Relaxed structures from a DFT study of an O vacancy holding one H in amorphous In-Ga-Zn oxide (In:Ga:Zn = 1:3:2)

They can include metastable forms and reference structures, such as a clean host or a free molecule. Learned potentials proposed many of the starting structures, and made any amorphous part.

A periodic cell (Ga36HIn12O95Zn24, charge +1), relaxed in r2SCAN:
168
Lattice="12.9185 0 0 0 12.9185 0 0 0 12.9185" pbc="T T T"
O 2.444 2.257 0.029
O 10.713 11.771 0.155
Ga 10.335 4.823 0.288
O 2.11 5.158 0.373
Zn 4.782 8.799 0.482
O 6.663 3.137 0.638
O 4.717 10.891 0.638
O 7.131 12.334 0.638
Zn 6.506 1.295 0.662
Zn 7.418 6.282 0.793
Ga 11.048 1.728 0.855
O 1.33 7.882 0.99
O 11.383 3.539 1.147
O 0.594 10.789 1.192
In 2.669 11.307 1.159
O 11.449 8.078 1.333
O 12.54 0.748 1.395
O 5.475 5.568 1.39
O 9.188 5.619 1.43
O 8.567 9.799 1.415
Ga 12.08 11.892 1.385
In 9.016 12.014 1.361
Zn 1.426 1.566 1.628
O 9.682 1.104 1.903
Ga 5.725 11.995 1.868
Ga 5.594 3.872 1.999
Ga -0.001 7.354 2.183
O 2.56 0.131 2.294
Zn 10.241 9.196 2.341
In 2.222 4.748 2.418
O 7.278 7.329 2.393
O 4.729 8.391 2.351
O 5.928 0.83 2.552
O 0.961 3.118 2.685
O 3.929 3.361 2.704
O 0.113 5.623 2.711
Ga 12.239 3.944 2.778
Ga 5.312 6.731 2.818
Zn 6.99 9.159 2.753
O 11.37 10.847 2.847
O 2.583 10.182 2.937
Zn 8.935 6.498 3.176
Zn 2.832 8.218 3.221
O 5.947 10.77 3.188
O 3.235 6.269 3.392
Zn 0.602 10.295 3.381
O 8.693 11.715 3.412
O 6.661 3.658 3.503
O 0.502 8.368 3.641
Zn 9.941 1.777 3.773
Ga 6.66 1.826 3.938
O 9.924 8.081 3.909
O 10.97 3.493 4.034
Zn 4.195 10.326 4.146
Ga 2.404 12.721 4.104
Ga 10.322 11.637 4.191
Ga 3.698 2.634 4.404
O 5.894 6.325 4.507
O 11.081 0.299 4.588
Zn 7.236 11.263 4.572
O 0.778 11.906 4.566
O 8.262 1.615 4.73
O 2.301 1.485 4.838
O 8.757 5.361 4.777
O 3.905 12.047 4.848
O 7.356 9.216 4.888
Ga 6.969 4.881 4.968
O 3.888 8.658 5.022
O 5.267 1.892 5.194
Zn 12.707 7.488 5.206
Zn 3.133 5.747 5.343
Ga 9.138 8.929 5.289
Ga 10.41 4.705 5.374
Ga 12.605 0.06 5.575
O 3.04 3.869 5.597
O 9.979 10.57 5.665
O 11.641 5.993 5.798
In 5.748 8.034 5.864
O 1.455 6.683 6.098
O 6.747 12.241 6.098
Zn 4.76 0.087 6.213
Zn 8.001 0.855 6.474
O 12.738 1.567 6.528
O 6.212 4.262 6.496
O 12.394 8.894 6.574
In 1.804 2.476 6.716
O 4.172 6.663 6.762
In 2.719 8.167 6.805
O 10.275 3.879 7.026
O 2.29 10.218 6.965
Ga 5.422 2.723 7.118
Zn 0.185 5.577 7.145
O 6.916 6.81 7.127
O 9.717 0.386 7.188
O 9.15 8.53 7.178
O 3.853 1.578 7.312
Ga 0.532 10.19 7.33
O 12.458 11.806 7.297
O 5.529 9.592 7.385
In 10.853 2.025 7.649
H 8.792 9.377 7.583
Ga 6.446 11.173 7.584
In 10.284 11.406 7.6
O 6.82 1.677 7.816
O 0.729 3.888 7.821
In 5.397 5.7 8.083
O 4.904 12.175 8.13
O 8.189 10.843 8.239
Ga 8.105 7.371 8.307
In 11.36 8.223 8.309
O 4.83 3.787 8.632
Zn 10.585 5.061 8.554
In 3.857 10.373 8.605
O 1.622 1.462 8.736
O 12.146 6.371 8.735
Zn 0.217 0.102 8.786
Ga 3.359 0.631 8.845
O 3.049 8.442 8.938
O 0.384 9.483 9.142
O 9.153 6.161 9.173
O 11.985 1.571 9.371
O 9.29 2.2 9.396
Ga 0.373 2.977 9.402
O 2.552 11.912 9.389
Ga 7.576 1.593 9.488
O 7.7 8.352 9.798
O 11.529 4.022 9.947
O 5.424 6.779 9.917
O 10.31 11.525 9.893
Ga 8.455 11.356 10.017
Ga 1.69 8.478 10.128
Ga 11.744 10.151 10.146
O 7.338 12.825 10.242
Ga 4.892 3.109 10.3
O 3.921 1.529 10.372
Ga 5.962 8.484 10.447
O 5.215 10.191 10.354
O 12.778 11.79 10.518
Zn 12.71 5.579 10.637
O 6.701 2.783 10.684
Ga 10.409 2.78 10.714
O 1.109 3.96 10.773
Zn 8.356 6.666 10.857
Ga 1.651 11.461 10.923
O 1.183 6.984 11.056
Zn 11.186 12.682 11.341
O 4.163 4.227 11.533
O 1.888 9.743 11.51
O 7.925 10.659 11.593
Zn 5.024 6.005 11.706
O 11.845 9.116 11.676
In 5.981 11.676 11.697
O 7.072 5.591 11.911
O 10.882 1.518 11.959
Ga 2.396 3.849 12.037
Ga 7.479 3.801 12.033
O 9.326 3.801 11.965
Ga 3.418 0.983 12.102
O 11.436 5.953 12.202
O 9.188 7.779 12.228
O 3.874 7.442 12.342
O 6.417 8.44 12.348
O 2.329 12.436 12.293
Ga 10.985 7.699 12.498
O 5.08 0.465 12.555
Ga 2.187 6.875 12.628
Ga 8.091 9.179 12.646
Zn 0.465 9.32 12.862

A periodic cell (Ga36HIn12O95Zn24, charge +1), relaxed in HSE06:
168
Lattice="12.9185 0 0 0 12.9185 0 0 0 12.9185" pbc="T T T"
O 2.458 2.248 0.013
O 10.713 11.786 0.168
Ga 10.326 4.821 0.292
O 2.123 5.151 0.37
Zn 4.778 8.79 0.483
O 6.641 3.132 0.642
O 7.135 12.327 0.641
Zn 6.469 1.287 0.667
O 4.704 10.905 0.654
Ga 11.047 1.725 0.85
Zn 7.416 6.264 0.803
O 1.311 7.868 0.966
O 11.367 3.535 1.152
O 0.599 10.799 1.179
In 2.667 11.324 1.174
O 11.445 8.068 1.328
O 12.539 0.75 1.382
O 5.496 5.569 1.423
O 9.186 5.621 1.432
O 8.584 9.804 1.396
Ga 12.087 11.897 1.385
In 9.016 12.021 1.362
Zn 1.427 1.573 1.617
O 9.693 1.092 1.901
Ga 5.739 11.973 1.869
Ga 5.59 3.874 2.015
Ga 12.917 7.349 2.172
O 2.543 0.132 2.306
O 4.693 8.371 2.343
Zn 10.263 9.204 2.339
In 2.219 4.753 2.412
O 7.277 7.348 2.39
O 5.929 0.808 2.554
O 0.964 3.129 2.673
O 3.928 3.366 2.719
O 0.104 5.619 2.687
Ga 12.24 3.943 2.773
Ga 5.356 6.757 2.823
Zn 7.078 9.186 2.769
O 11.385 10.854 2.847
O 2.58 10.179 2.931
Zn 8.933 6.498 3.183
Zn 2.841 8.203 3.232
O 5.962 10.755 3.188
O 3.201 6.251 3.417
Zn 0.613 10.291 3.383
O 8.709 11.677 3.402
O 6.661 3.651 3.511
O 0.492 8.359 3.631
Zn 9.939 1.771 3.773
Ga 6.649 1.821 3.936
O 9.895 8.102 3.905
O 10.975 3.487 4.029
Zn 4.193 10.325 4.132
Ga 2.4 12.728 4.115
Ga 10.331 11.629 4.191
Ga 3.69 2.644 4.418
O 5.917 6.339 4.509
O 11.08 0.287 4.597
Zn 7.24 11.272 4.575
O 0.779 11.91 4.575
O 8.25 1.586 4.714
O 8.764 5.345 4.775
O 3.897 12.044 4.849
O 2.304 1.486 4.853
O 7.361 9.224 4.904
Ga 6.973 4.882 4.969
O 3.9 8.663 5.035
O 5.262 1.897 5.191
Zn 12.727 7.485 5.216
Ga 9.14 8.941 5.301
Ga 10.42 4.691 5.373
Zn 3.108 5.744 5.361
Ga 12.603 0.057 5.581
O 3.023 3.864 5.612
O 9.984 10.576 5.673
O 11.663 5.968 5.772
In 5.75 8.039 5.869
O 1.459 6.705 6.138
O 6.75 12.24 6.104
Zn 4.76 0.091 6.207
Zn 8.008 0.857 6.476
O 12.738 1.558 6.535
O 6.211 4.265 6.49
O 12.39 8.896 6.575
In 1.8 2.474 6.721
O 4.175 6.666 6.764
In 2.74 8.173 6.816
O 10.29 3.867 7.024
O 2.283 10.207 6.98
Ga 5.432 2.729 7.123
O 6.905 6.824 7.135
O 9.728 0.39 7.201
Zn 0.175 5.574 7.154
O 9.144 8.529 7.182
O 3.867 1.587 7.316
Ga 0.527 10.184 7.334
O 12.455 11.798 7.298
O 5.526 9.599 7.388
H 8.796 9.372 7.59
Ga 6.444 11.173 7.585
In 10.283 11.411 7.602
In 10.86 2.024 7.658
O 6.833 1.69 7.819
O 0.732 3.884 7.825
In 5.396 5.708 8.077
O 4.902 12.172 8.125
O 8.19 10.853 8.24
Ga 8.1 7.372 8.31
In 11.372 8.237 8.309
O 4.857 3.8 8.633
Zn 10.555 5.056 8.565
In 3.861 10.381 8.607
O 1.629 1.457 8.719
O 12.108 6.375 8.726
Zn 0.219 0.105 8.778
Ga 3.364 0.633 8.837
O 3.054 8.46 8.939
O 0.381 9.473 9.142
O 9.103 6.131 9.173
O 11.994 1.576 9.363
O 9.29 2.2 9.406
Ga 0.372 2.978 9.4
O 2.566 11.915 9.398
Ga 7.578 1.599 9.492
O 7.699 8.354 9.796
O 11.518 4.017 9.949
O 5.431 6.797 9.9
O 10.315 11.523 9.892
Ga 8.462 11.365 10.012
Ga 1.693 8.477 10.124
Ga 11.751 10.155 10.149
O 7.348 12.829 10.239
Ga 4.89 3.11 10.293
O 3.912 1.539 10.36
Ga 5.967 8.497 10.441
O 5.223 10.203 10.352
O 12.785 11.789 10.516
Zn 12.699 5.575 10.638
O 6.694 2.781 10.688
Ga 10.397 2.789 10.724
O 1.099 3.947 10.779
Zn 8.337 6.668 10.86
Ga 1.657 11.461 10.922
O 1.192 6.977 11.041
Zn 11.189 12.683 11.344
O 4.148 4.232 11.507
O 1.879 9.743 11.497
O 7.924 10.663 11.58
Zn 5.011 6.01 11.669
O 11.839 9.113 11.672
In 5.995 11.675 11.689
O 7.06 5.584 11.915
O 10.881 1.523 11.956
Ga 2.394 3.842 12.032
Ga 7.463 3.798 12.041
O 9.311 3.794 11.98
Ga 3.423 0.972 12.083
O 11.415 5.953 12.201
O 9.184 7.787 12.22
O 3.866 7.435 12.336
O 6.414 8.462 12.341
O 2.341 12.427 12.293
O 5.091 0.457 12.509
Ga 10.976 7.7 12.496
Ga 2.183 6.866 12.619
Ga 8.092 9.186 12.633
Zn 0.467 9.323 12.856
